Relaxed structures: amorphous In67Sn21Zn12 oxide

A learned potential made each cell by melting and quenching, and DFT then relaxed it at 0 K.

A cell of the glass, with its volume free (In26O60Sn8Zn5), relaxed in r2SCAN+rVV10:
99
Lattice="10.8264 0 0 0 10.8264 0 0 0 10.8264" pbc="T T T"
O 4.774 1.428 0.206
O 2.095 4.572 0.171
In 9.057 0.005 0.364
Sn 1.719 6.551 0.397
O 3.067 9.387 0.602
O 1.997 1.86 0.694
O 7.959 5.505 0.673
O 5.754 7.106 0.928
O 0.608 8.332 0.92
In 3.601 3.3 0.97
O 5.567 4.06 1.029
O 10.594 6.084 1.449
In 6.412 2.032 1.532
O 8.807 8.444 1.543
Sn 9.421 4.405 1.644
In 6.761 8.947 1.867
O 10.309 0.391 1.95
O 8.381 2.689 2.05
O 2.693 6.933 2.097
O 7.572 0.155 2.2
In 6.675 5.81 2.303
O 0.221 3.554 2.538
O 4.939 9.637 2.482
In 1.251 1.535 2.608
Sn 2.943 8.957 2.553
Sn 10.526 7.79 2.672
O 2.673 0.102 3.033
O 2.879 3.27 3.062
Sn 9.016 1.121 3.339
O 5.39 2.014 3.341
O 8.521 5.277 3.315
Sn 1.489 4.611 3.727
O 6.574 7.59 3.68
O 1.11 8.881 3.731
O 5.696 4.886 3.885
In 4.535 0.261 3.955
O 0.397 6.314 4.175
O 0.063 1.201 4.313
O 9.41 8.269 4.27
O 3.67 8.317 4.418
Zn 4.441 3.373 4.479
O 2.979 5.584 4.708
In 4.871 6.633 4.664
O 8.536 2.393 4.827
In 7.531 4.183 4.802
In 7.511 8.955 4.97
O 8.726 10.67 5.063
In 0.018 10.076 5.217
In 2.026 7.412 5.332
O 6.017 10.4 5.346
O 0.813 3.749 5.386
In 9.7 6.756 5.688
O 3.419 0.169 5.829
O 6.145 3.016 5.839
In 10.209 2.51 6.184
In 7.149 1.159 6.331
O 8.791 5.027 6.325
O 3.404 3.248 6.397
O 0.377 8.244 6.478
O 5.431 5.871 6.599
O 7.926 7.734 6.609
O 0.43 0.671 6.821
Zn 1.833 4.378 6.91
In 2.416 1.46 6.992
In 4.724 9.944 7.04
O 3.562 8.235 7.135
O 2.167 6.201 7.298
O 8.735 1.79 7.498
Zn 7.352 5.838 7.451
In 5.179 3.52 7.613
O 5.508 1.52 7.941
O 6.76 10.219 7.883
O 0.226 3.768 8.036
Sn 4.1 6.483 8.043
In 1.553 8.109 8.353
Zn 10.583 0.031 8.579
In 7.625 8.521 8.617
O 7.1 4.188 8.689
Zn 10.117 5.299 8.795
O 2.466 1.941 8.958
O 8.623 6.623 8.991
O 5.821 7.262 8.978
O 1.439 10.013 8.982
O 4.441 4.793 9.088
O 4.301 10.138 9.134
In 8.616 2.775 9.292
Sn 5.925 0.466 9.592
O 0.45 6.715 9.562
O 9.317 9.458 9.561
O 3.083 7.221 9.751
O 10.213 1.374 9.92
In 0.917 2.972 9.994
In 6.237 5.396 10.242
In 2.715 0.266 10.297
O 7.491 1.424 10.459
O 9.903 4.019 10.468
In 4.678 8.443 10.511
O 6.588 9.57 10.591
In 9.62 7.53 10.665

A cell of the glass, with its volume free (In26O60Sn8Zn5), relaxed in r2SCAN+rVV10:
99
Lattice="10.9317 0 0 0 10.9317 0 0 0 10.9317" pbc="T T T"
In 5.365 4.738 0.048
O 9.183 7.755 0.143
Sn 3.917 9.45 0.266
O 6.911 3.186 0.436
O 9.546 1.698 0.642
Sn 2.526 5.974 0.82
Sn 7.264 8.053 0.769
O 1.58 2.007 0.867
O 4.998 0.041 1.065
O 9.516 4.801 1.547
In 10.84 3.159 1.62
O 4.343 5.508 1.647
O 5.337 8.484 1.591
O 4.534 2.616 1.679
O 2.707 10.039 1.81
O 10.873 10.635 1.783
O 1.352 4.657 1.973
O 7.844 9.559 2.033
In 3 1.172 2.191
In 8.974 0.443 2.34
O 2.197 7.26 2.382
Zn 5.438 6.726 2.544
O 7.419 6.872 2.52
In 0.967 9.034 2.471
O 10.438 7.606 2.738
Zn 8.134 5.091 2.833
In 5.887 10.135 2.936
O 7.056 1.078 3.078
O 10.042 2.177 3.323
Sn 5.597 2.451 3.391
In 0.344 5.843 3.363
In 8.762 8.233 3.7
O 4.538 0.69 3.763
O 6.856 3.979 3.959
O 1.933 1.2 4.077
O 9.511 10.296 4.194
In 3.015 7.383 4.3
O 9.509 5.276 4.357
O 4.949 6.428 4.367
O 4.183 3.512 4.486
O 4.349 8.972 4.641
O 1.602 9.115 4.559
O 6.983 9.052 4.579
In 10.903 0.842 4.878
In 9.274 3.324 4.955
O 1.724 5.939 4.961
In 3.144 10.569 5.052
Sn 5.533 4.807 5.509
In 2.526 2.701 5.593
O 9.594 7.805 5.643
O 8.68 1.487 5.743
In 7.979 10.493 5.697
In 5.74 7.867 5.802
O 0.359 2.753 5.859
O 6.981 6.136 6.247
In 0.44 8.629 6.326
O 3.14 0.903 6.624
O 5.694 3.154 6.616
O 0.317 10.699 6.64
In 9.213 6.039 6.695
O 6.296 0.324 6.794
O 8.752 3.989 6.878
O 4.412 5.819 6.925
In 2.227 5.735 7.021
O 2.255 7.851 7.237
In 7.377 2.242 7.277
O 2.6 3.711 7.406
O 0.202 5.393 7.538
O 8.367 9.842 7.679
O 5.854 8.34 7.782
In 10.809 3.358 7.919
Zn 10.054 0.229 8.031
Zn 4.424 3.629 8.125
O 10.81 8.247 8.339
O 9.213 1.928 8.423
In 6.4 6.393 8.473
Sn 6.385 10.193 8.491
In 2.859 0.575 8.597
O 8.528 6.733 8.626
O 5.963 4.419 9.019
O 1.079 1.824 9.112
Sn 9.09 8.656 9.227
In 1.692 8.043 9.289
O 6.925 1.259 9.376
O 4.577 10.33 9.39
O 3.957 2.154 9.499
O 9.918 10.403 9.795
O 9.869 3.97 9.872
O 2.061 10.094 10.006
O 7.249 9.256 10.054
Sn 8.433 2.566 10.191
Zn 2.29 3.038 10.188
O 3.173 4.711 10.305
O 0.905 6.57 10.637
O 3.339 7.645 10.58
In 9.871 5.866 10.65
O 6.451 6.541 10.653
In 0.447 0.425 10.825
In 5.459 1.646 10.843

A cell of the glass, with its volume free (In26O60Sn8Zn5), relaxed in r2SCAN+rVV10:
99
Lattice="10.8655 0 0 0 10.8655 0 0 0 10.8655" pbc="T T T"
O 4.711 2.289 0.071
O 5.59 5.061 0.088
O 7.168 7.485 0.132
O 8.054 10.16 0.109
O 7.446 2.51 0.234
O 2.625 4.139 0.423
O 0.054 3.747 0.542
O 4.432 7.808 0.481
Sn 0.314 0.412 0.683
In 8.932 4.071 0.869
Sn 8.911 8.4 0.85
O 9.81 6.516 1.133
O 1.915 6.945 1.355
O 10.731 9.455 1.435
In 7.693 0.875 1.478
In 2.931 2.338 1.547
In 5.895 3.459 1.493
In 5.865 6.548 1.555
O 9.673 1.264 1.66
In 0.935 5.191 1.822
In 4.6 9.649 1.812
O 7.378 4.905 2.089
O 1.242 1.145 2.522
O 6.368 10.646 2.582
O 3.898 0.739 2.686
In 1.154 8.373 2.733
O 8.472 8.306 2.786
O 4.37 3.233 2.931
O 9.943 4.396 2.993
O 5.822 8.184 3.038
O 2.963 9.262 3.043
O 6.971 2.315 3.091
O 1.895 3.997 3.322
O 4.635 5.834 3.266
Zn 10.232 0.543 3.449
In 9.334 6.505 3.492
O 0.578 6.624 3.648
Sn 7.233 9.468 3.948
Sn 2.388 0.158 4.008
In 5.271 1.525 4.143
In 8.142 3.758 4.069
O 0.681 9.96 4.24
O 9.615 2.167 4.408
Sn 3.636 4.523 4.437
Sn 0.408 3.256 4.473
O 8.816 10.5 4.458
In 5.947 6.732 4.631
O 7.761 5.737 4.665
O 1.804 1.917 5.159
O 9.644 7.698 5.318
O 3.844 0.161 5.449
O 6.514 0.309 5.423
O 4.552 3.026 5.607
O 6.7 8.448 5.635
Zn 10.219 9.642 5.638
O 10.429 4.538 5.705
O 2.373 5.399 5.773
In 0.488 6.454 5.906
O 4.909 5.661 6.027
In 8.363 1.197 6.1
O 7.727 3.234 6.181
O 10.239 0.598 6.565
Zn 6.034 4.194 6.751
In 5.448 10.021 6.82
In 3.203 1.782 6.85
O 1.716 7.875 6.877
In 8.315 7.515 6.98
In 3.479 6.764 7.144
In 9.113 4.352 7.473
O 9.808 9.137 7.531
O 7.299 5.766 7.6
O 10.005 6.283 7.662
O 1.959 0.272 7.934
O 4.503 8.551 7.929
Zn 0.26 1.36 8.025
O 4.757 0.76 8.129
In 0.931 9.265 8.208
O 7.808 0.879 8.292
O 10.581 3.135 8.34
O 7.209 9.005 8.279
O 2.759 3.123 8.427
O 5.88 3.609 8.593
Sn 8.782 10.123 9.022
O 3.859 6.129 9.095
In 6.229 1.714 9.418
Zn 6.851 5.273 9.45
In 3.321 0.005 9.578
O 10.544 0.16 9.62
In 1.166 3.796 9.642
O 1.221 5.972 9.626
In 4.135 4.061 9.727
In 5.755 8.502 9.732
O 8.713 4.812 9.768
In 10.084 6.383 9.762
O 9.72 8.399 9.891
O 2.182 8.978 9.862
Sn 2.709 7.115 10.44
O 5.047 10.32 10.657
O 2.041 1.117 10.839

A cell of the glass, with its volume free (In26O61Sn9Zn4), relaxed in r2SCAN+rVV10:
100
Lattice="10.8998 0 0 0 10.8998 0 0 0 10.8998" pbc="T T T"
In 0.242 6.929 0.006
O 6.345 3.717 0.403
Zn 7.975 4.826 0.396
O 1.277 4.932 0.435
Sn 9.597 9.726 0.381
O 3.972 2.084 0.485
In 2.017 1.303 0.77
O 2.03 7.723 0.781
In 4.72 10.874 0.879
In 10.61 3.644 1.122
O 5.22 8.912 1.247
O 10.236 8.013 1.541
O 0.254 10.753 1.472
In 2.978 5.982 1.666
O 6.296 1.097 1.817
O 7.021 7.023 1.913
O 8.335 9.91 1.878
In 5.213 2.952 1.963
O 2.986 10.784 2.041
O 9.17 4.853 2.124
In 1.705 9.206 2.175
O 1.106 2.545 2.259
O 4.648 5.017 2.372
In 8.934 6.932 2.746
O 8.954 1.974 2.772
Sn 5.593 7.963 3.032
Sn 7.628 0.319 3.134
O 1.533 5.523 3.115
O 3.617 7.629 3.078
In 10.838 1.105 3.327
O 6.718 3.7 3.498
O 3.991 2.848 3.716
Sn 8.671 3.694 3.83
O 6.485 9.528 3.89
In 1.985 3.663 4
O 1.123 8.697 4.128
Sn 5.18 4.732 4.298
O 9.387 0.054 4.544
O 10.756 3.357 4.479
O 6.174 6.516 4.496
O 8.72 8.108 4.482
In 2.242 6.876 4.614
O 8.937 5.559 4.719
O 1.264 0.625 4.803
O 6.933 1.03 4.915
O 4.292 10.699 4.88
O 3.452 5.274 5.123
In 10.239 9.217 5.251
In 4.274 1.788 5.528
In 2.463 9.997 5.552
Sn 7.746 6.933 5.805
Sn 6.089 10.255 5.786
O 8.578 3.171 5.865
O 3.387 8.141 5.909
O 2.451 2.963 5.999
O 5.298 3.637 6.047
O 0.908 6.054 6.083
In 10.336 4.588 6.159
In 8.74 1.103 6.364
Zn 1.177 1.645 6.531
O 6.197 8.262 6.46
O 0.697 9.305 6.793
Zn 3.511 4.444 6.935
O 7.844 10.198 6.958
O 5.361 0.751 7.149
O 9.399 7.423 7.159
In 6.94 3.539 7.275
O 7.519 5.561 7.262
O 2.615 0.474 7.35
O 10.601 0.931 7.528
Sn 4.495 7.783 7.528
In 0.704 7.417 7.597
O 4.425 5.871 7.961
O 10.788 3.846 8.068
O 8.015 2.041 8.248
O 2.708 8.458 8.436
In 1.423 10.236 8.689
In 4.145 1.356 8.846
O 5.639 2.971 8.847
O 3.121 3.614 8.809
In 8.44 6.7 8.882
In 7.205 10.055 8.931
O 1.366 6.266 9.142
O 5.531 8.601 9.059
In 9.91 2.049 9.157
Sn 1.357 4.243 9.393
In 5.021 4.711 9.765
O 0.072 9.007 9.854
O 2.79 0.149 10.049
O 5.831 0.375 9.976
O 6.85 5.89 9.953
Zn 3.026 7.542 10.018
O 8.796 0.297 10.089
O 8.121 8.51 10.118
O 0.753 2.47 10.322
O 9.587 5.747 10.306
In 7.132 1.987 10.396
O 8.977 3.056 10.798
O 4.22 6.309 10.842
In 6.193 7.626 10.878

A cell of the glass, with its volume free (In26O60Sn8Zn5), relaxed in r2SCAN+rVV10:
99
Lattice="10.9129 0 0 0 10.9129 0 0 0 10.9129" pbc="T T T"
O 10.344 3.4 0.1
O 7.786 5.299 0.122
Sn 4.073 7.293 0.211
In 9.649 8.862 0.246
O 9.089 10.888 0.248
In 5.532 1.018 0.271
O 1.063 1.07 0.36
In 0.929 5.291 0.487
Zn 2.585 2.245 0.696
O 5.047 5.651 0.818
O 5.645 8.361 0.985
O 0.585 8.647 1.053
In 1.869 10.254 1.136
In 10.142 1.48 1.301
O 5.54 2.914 1.375
Zn 8.936 4.304 1.418
In 7.022 6.876 1.38
O 3.154 8.536 1.537
O 3.692 0.342 1.637
O 6.325 0.126 2.04
O 8.639 8.134 2.098
O 10.54 5.32 2.218
O 2.28 5.669 2.184
O 8.456 2.546 2.278
In 4.331 4.389 2.373
O 2.727 2.996 2.511
In 1.545 7.636 2.693
In 4.763 9.535 2.674
O 7.838 5.417 2.772
Zn 6.513 1.938 2.863
O 9.595 0.129 2.97
In 7.829 9.932 2.998
O 1.499 10.56 3.218
O 0.121 2.439 3.309
In 1.104 4.276 3.465
In 2.887 1.121 3.553
O 5.33 5.806 3.618
In 9.438 6.653 3.576
O 6.347 8.646 3.762
O 10.895 8.023 4.013
Sn 9.24 2.009 4.137
O 5.563 3.225 4.061
O 2.89 8.067 4.208
O 7.439 0.917 4.441
In 10.798 10.104 4.419
Sn 6.883 4.796 4.48
O 4.211 10.604 4.473
Zn 3.908 6.527 4.582
O 2.768 4.835 4.827
O 8.466 3.629 5.094
O 0.004 5.259 5.062
O 8.035 6.354 5.257
O 8.605 9.24 5.408
O 3.12 1.822 5.509
O 9.876 0.816 5.659
In 4.218 3.559 5.707
In 6.662 8.077 5.737
O 4.616 7.407 6.206
In 2.698 8.66 6.159
Sn 7.952 0.136 6.252
Sn 4.435 0.424 6.343
O 0.691 9.66 6.332
O 5.984 4.572 6.428
In 9.377 4.999 6.505
In 1.523 5.253 6.549
O 6.081 10.194 6.62
In 9.85 8.747 7.171
O 1.952 7.112 7.307
O 7.775 1.723 7.417
O 4.905 2.16 7.436
O 3.103 10.297 7.401
O 3.315 4.576 7.465
O 9.959 6.794 7.664
O 6.938 7.292 7.735
O 0.125 4.288 7.793
In 5.03 6.146 7.849
In 1.058 0.093 7.992
Sn 6.688 3.23 8.045
O 8.42 10.004 7.995
O 1.892 2.018 8.216
O 8.207 4.524 8.154
O 10.306 1.254 8.747
Sn 3.512 3.118 8.849
In 6.512 8.887 9.049
O 0.195 9.304 9.029
O 5.276 4.347 9.125
In 0.956 7.377 9.084
Sn 0.326 2.922 9.235
In 8.618 6.213 9.306
O 4.721 7.685 9.28
In 8.301 0.759 9.383
O 6.34 10.764 9.704
O 7.041 2.442 9.93
O 3.878 1.803 10.235
O 1.993 3.781 10.221
O 8.006 7.984 10.256
O 10.468 6.502 10.358
O 2.352 6.591 10.393
Zn 6.282 4.078 10.91
